Relaxed structures: R-3m Th3N4(0001) on F-43m CdTe(110)

10 cells of Th3N4(0001) on 4 of CdTe(110), with [10-10] along [001]; the film is strained by −2.7% and −4.6% in the plane and +3.6% along its normal. The learned potential PET-MAD placed the film on the substrate, for up to three pairs of terminations. DFT then relaxed up to 6 Å on each side of the interface, with the rest of the substrate held and the rest of the film rigid, and the same atoms of each slab alone.

The interface (40 Cd, 80 N, 40 Te and 60 Th atoms), relaxed in r2SCAN+rVV10:
220
Lattice="0 6.5269 0 -18.4609 0 0 0 0 53.76" pbc="T T F"
Te -13.848 5.041 6.693
Te -9.233 5.041 6.693
Te -4.618 5.041 6.693
Te -0.002 5.041 6.693
Cd -16.157 3.733 7.5
Cd -11.542 3.733 7.5
Cd -6.927 3.733 7.5
Cd -2.311 3.733 7.5
Cd -13.847 6.459 9.113
Cd -9.231 6.459 9.113
Cd -4.616 6.459 9.113
Cd -0.001 6.459 9.113
Te -16.156 1.579 9.242
Te -11.541 1.579 9.242
Te -6.926 1.579 9.242
Te -2.31 1.579 9.242
Cd -16.153 3.264 11.504
Cd -11.538 3.264 11.504
Cd -6.923 3.264 11.504
Cd -2.308 3.264 11.504
Te -13.846 4.895 11.504
Te -9.23 4.895 11.504
Te -4.615 4.895 11.504
Te 0 4.895 11.504
Cd -13.846 0 13.812
Cd -9.23 0 13.812
Cd -4.615 0 13.812
Cd 0 0 13.812
Te -16.153 1.632 13.812
Te -11.538 1.632 13.812
Te -6.923 1.632 13.812
Te -2.308 1.632 13.812
Cd -16.153 3.264 16.119
Cd -11.538 3.264 16.119
Cd -6.923 3.264 16.119
Cd -2.308 3.264 16.119
Te -13.846 4.895 16.119
Te -9.23 4.895 16.119
Te -4.615 4.895 16.119
Te 0 4.895 16.119
Cd -13.846 0 18.427
Cd -9.23 0 18.427
Cd -4.615 0 18.427
Cd 0 0 18.427
Te -16.153 1.632 18.427
Te -11.538 1.632 18.427
Te -6.923 1.632 18.427
Te -2.308 1.632 18.427
Cd -16.153 3.264 20.734
Cd -11.538 3.264 20.734
Cd -6.923 3.264 20.734
Cd -2.308 3.264 20.734
Te -13.846 4.895 20.734
Te -9.23 4.895 20.734
Te -4.615 4.895 20.734
Te 0 4.895 20.734
Cd -13.846 0 23.042
Cd -9.23 0 23.042
Cd -4.615 0 23.042
Cd 0 0 23.042
Te -16.153 1.632 23.042
Te -11.538 1.632 23.042
Te -6.923 1.632 23.042
Te -2.308 1.632 23.042
Cd -16.175 3.349 25.233
Cd -2.285 3.348 25.234
Te -9.23 4.686 25.237
Cd -11.654 3.167 25.44
Cd -6.806 3.168 25.44
Te -13.87 4.938 25.392
Te -4.588 4.938 25.392
Te 0.001 5.005 25.424
Cd -9.229 0.311 26.967
Te -16.174 1.929 27.648
Te -2.282 1.929 27.649
Cd -18.458 0.14 27.705
Te -11.627 1.505 27.684
Te -6.829 1.504 27.683
Cd -14.144 6.378 27.792
Cd -4.311 6.377 27.792
Th -18.458 3.359 29.711
N -18.457 5.701 29.743
N -14.745 5.638 29.827
N -3.71 5.637 29.828
N -11.087 5.538 30.149
N -7.367 5.538 30.148
N -9.227 2.264 30.399
N -13.095 2.298 30.463
N -5.359 2.297 30.461
Th -11.125 3.371 30.739
Th -7.329 3.37 30.735
Th -9.227 0.074 30.849
Th -14.87 3.501 30.837
Th -3.585 3.5 30.837
Th -16.601 0.114 30.888
Th -12.898 0.111 30.908
Th -5.556 0.111 30.909
Th -1.853 0.113 30.889
N -16.873 2.373 30.872
N -1.581 2.373 30.873
N -16.44 4.817 32.53
N -2.014 4.817 32.53
N -12.965 4.548 32.589
N -5.489 4.548 32.588
N -14.783 1.16 32.7
N -11.108 1.152 32.682
N -7.347 1.15 32.682
N -3.672 1.161 32.7
N -9.228 4.5 32.67
N -18.457 0.981 32.855
Th -16.661 2.274 33.755
Th -1.792 2.274 33.755
Th -12.947 2.301 33.886
Th -9.227 2.297 33.853
Th -5.506 2.3 33.887
Th -11.074 5.552 33.94
Th -7.38 5.552 33.94
Th -18.457 5.545 33.951
Th -14.773 5.582 34.011
Th -3.681 5.582 34.011
N -16.612 0.127 35.163
N -12.919 0.127 35.163
N -9.227 0.127 35.163
N -5.535 0.127 35.163
N -1.843 0.127 35.163
N -18.458 3.39 35.163
N -14.766 3.39 35.163
N -11.073 3.39 35.163
N -7.381 3.39 35.163
N -3.689 3.39 35.163
Th -18.457 1.186 37.041
Th -14.764 1.186 37.041
Th -11.072 1.186 37.041
Th -7.38 1.186 37.041
Th -3.688 1.186 37.041
Th -16.611 4.45 37.041
Th -12.918 4.45 37.041
Th -9.226 4.45 37.041
Th -5.534 4.45 37.041
Th -1.842 4.45 37.041
N -16.611 2.298 37.691
N -12.919 2.298 37.691
N -9.227 2.298 37.691
N -5.535 2.298 37.691
N -1.842 2.298 37.691
N -18.457 5.561 37.691
N -14.765 5.561 37.691
N -11.073 5.561 37.691
N -7.381 5.561 37.691
N -3.688 5.561 37.691
N -18.457 1.196 39.556
N -14.765 1.196 39.556
N -11.072 1.196 39.556
N -7.38 1.196 39.556
N -3.688 1.196 39.556
N -16.611 4.46 39.556
N -12.919 4.46 39.556
N -9.226 4.46 39.556
N -5.534 4.46 39.556
N -1.842 4.46 39.556
Th -16.611 2.309 40.209
Th -12.919 2.309 40.209
Th -9.227 2.309 40.209
Th -5.535 2.309 40.209
Th -1.843 2.309 40.209
Th -18.457 5.573 40.209
Th -14.765 5.573 40.209
Th -11.073 5.573 40.209
Th -7.381 5.573 40.209
Th -3.689 5.573 40.209
N -16.611 0.095 42.083
N -12.919 0.095 42.083
N -9.227 0.095 42.083
N -5.535 0.095 42.083
N -1.842 0.095 42.083
N -18.457 3.358 42.083
N -14.765 3.358 42.083
N -11.073 3.358 42.083
N -7.381 3.358 42.083
N -3.688 3.358 42.083
Th -14.773 1.195 43.338
Th -11.081 1.195 43.338
Th -7.389 1.195 43.338
Th -3.697 1.195 43.338
Th -0.005 1.195 43.338
Th -16.619 4.458 43.338
Th -12.927 4.458 43.338
Th -9.235 4.458 43.338
Th -5.543 4.458 43.338
Th -1.851 4.458 43.338
N -16.608 2.287 44.599
N -12.916 2.287 44.599
N -9.224 2.287 44.599
N -5.532 2.287 44.599
N -1.839 2.287 44.599
N -18.454 5.55 44.599
N -14.762 5.55 44.599
N -11.07 5.55 44.599
N -7.378 5.55 44.599
N -3.686 5.55 44.599
Th -16.623 0.037 46.434
Th -12.931 0.037 46.434
Th -9.238 0.037 46.434
Th -5.546 0.037 46.434
Th -1.854 0.037 46.434
Th -14.777 3.3 46.434
Th -11.085 3.3 46.434
Th -7.392 3.3 46.434
Th -3.7 3.3 46.434
Th -0.008 3.3 46.434
N -14.777 1.147 47.125
N -11.085 1.147 47.125
N -7.393 1.147 47.125
N -3.7 1.147 47.125
N -0.008 1.147 47.125
N -16.623 4.41 47.125
N -12.931 4.41 47.125
N -9.239 4.41 47.125
N -5.546 4.41 47.125
N -1.854 4.41 47.125

The strained slab of R-3m Th3N4(0001) alone (80 N and 60 Th atoms), relaxed in r2SCAN+rVV10:
140
Lattice="0 6.5269 0 -18.4609 0 0 0 0 30.24" pbc="T T F"
N -16.61 2.289 6.633
N -12.917 2.289 6.632
N -9.225 2.289 6.633
N -5.533 2.289 6.632
N -1.841 2.289 6.632
N -18.456 5.552 6.633
N -14.764 5.552 6.632
N -11.071 5.552 6.632
N -7.379 5.553 6.632
N -3.687 5.552 6.632
Th -16.61 0.138 7.274
Th -12.918 0.138 7.273
Th -9.225 0.138 7.273
Th -5.533 0.138 7.273
Th -1.841 0.138 7.273
Th -18.456 3.401 7.274
Th -14.763 3.401 7.273
Th -11.071 3.401 7.273
Th -7.379 3.402 7.273
Th -3.687 3.401 7.273
N -18.454 1.152 9.157
N -14.762 1.152 9.157
N -11.07 1.152 9.157
N -7.378 1.152 9.157
N -3.685 1.152 9.157
N -16.608 4.416 9.157
N -12.916 4.415 9.157
N -9.224 4.416 9.157
N -5.532 4.416 9.157
N -1.839 4.415 9.157
Th -16.608 2.253 10.404
Th -12.916 2.253 10.404
Th -9.224 2.253 10.404
Th -5.532 2.253 10.404
Th -1.839 2.253 10.405
Th -18.454 5.517 10.404
Th -14.762 5.517 10.405
Th -11.07 5.517 10.404
Th -7.378 5.517 10.405
Th -3.685 5.517 10.404
N -16.608 0.079 11.664
N -12.916 0.079 11.664
N -9.223 0.079 11.664
N -5.531 0.079 11.664
N -1.839 0.079 11.664
N -18.454 3.343 11.664
N -14.762 3.343 11.664
N -11.069 3.343 11.664
N -7.377 3.343 11.664
N -3.685 3.343 11.664
Th -18.453 1.139 13.542
Th -14.761 1.139 13.542
Th -11.069 1.139 13.542
Th -7.376 1.139 13.542
Th -3.684 1.139 13.542
Th -16.607 4.402 13.542
Th -12.915 4.402 13.542
Th -9.222 4.402 13.542
Th -5.53 4.402 13.542
Th -1.838 4.402 13.542
N -16.607 2.25 14.192
N -12.915 2.25 14.192
N -9.223 2.25 14.192
N -5.531 2.25 14.192
N -1.838 2.25 14.192
N -18.453 5.513 14.192
N -14.761 5.513 14.192
N -11.069 5.513 14.192
N -7.377 5.513 14.192
N -3.684 5.513 14.192
N -18.453 1.148 16.057
N -14.761 1.148 16.057
N -11.069 1.148 16.057
N -7.376 1.148 16.057
N -3.684 1.148 16.057
N -16.607 4.412 16.057
N -12.915 4.412 16.057
N -9.223 4.412 16.057
N -5.53 4.412 16.057
N -1.838 4.412 16.057
Th -16.607 2.262 16.71
Th -12.915 2.262 16.71
Th -9.223 2.262 16.71
Th -5.531 2.262 16.71
Th -1.839 2.262 16.71
Th -18.453 5.525 16.71
Th -14.761 5.525 16.71
Th -11.069 5.525 16.71
Th -7.377 5.525 16.71
Th -3.685 5.525 16.71
N -16.607 0.047 18.584
N -12.915 0.047 18.584
N -9.223 0.047 18.584
N -5.531 0.047 18.584
N -1.839 0.047 18.584
N -18.453 3.31 18.584
N -14.761 3.31 18.584
N -11.069 3.31 18.584
N -7.377 3.31 18.584
N -3.684 3.31 18.584
Th -14.77 1.147 19.839
Th -11.077 1.147 19.839
Th -7.385 1.147 19.839
Th -3.693 1.147 19.839
Th -0.001 1.147 19.839
Th -16.616 4.41 19.839
Th -12.923 4.41 19.839
Th -9.231 4.41 19.839
Th -5.539 4.41 19.839
Th -1.847 4.41 19.839
N -16.604 2.239 21.1
N -12.912 2.239 21.1
N -9.22 2.239 21.1
N -5.528 2.239 21.1
N -1.835 2.239 21.1
N -18.45 5.503 21.1
N -14.758 5.503 21.1
N -11.066 5.503 21.1
N -7.374 5.503 21.1
N -3.682 5.503 21.1
Th -14.773 3.252 22.935
Th -11.081 3.252 22.935
Th -7.388 3.252 22.935
Th -3.696 3.252 22.935
Th -0.004 3.252 22.935
Th -16.619 6.516 22.935
Th -12.927 6.516 22.935
Th -9.235 6.516 22.935
Th -5.542 6.516 22.935
Th -1.85 6.516 22.935
N -14.773 1.099 23.627
N -11.081 1.099 23.627
N -7.389 1.099 23.627
N -3.696 1.099 23.627
N -0.004 1.099 23.627
N -16.619 4.362 23.627
N -12.927 4.362 23.627
N -9.235 4.362 23.627
N -5.543 4.362 23.627
N -1.85 4.362 23.627
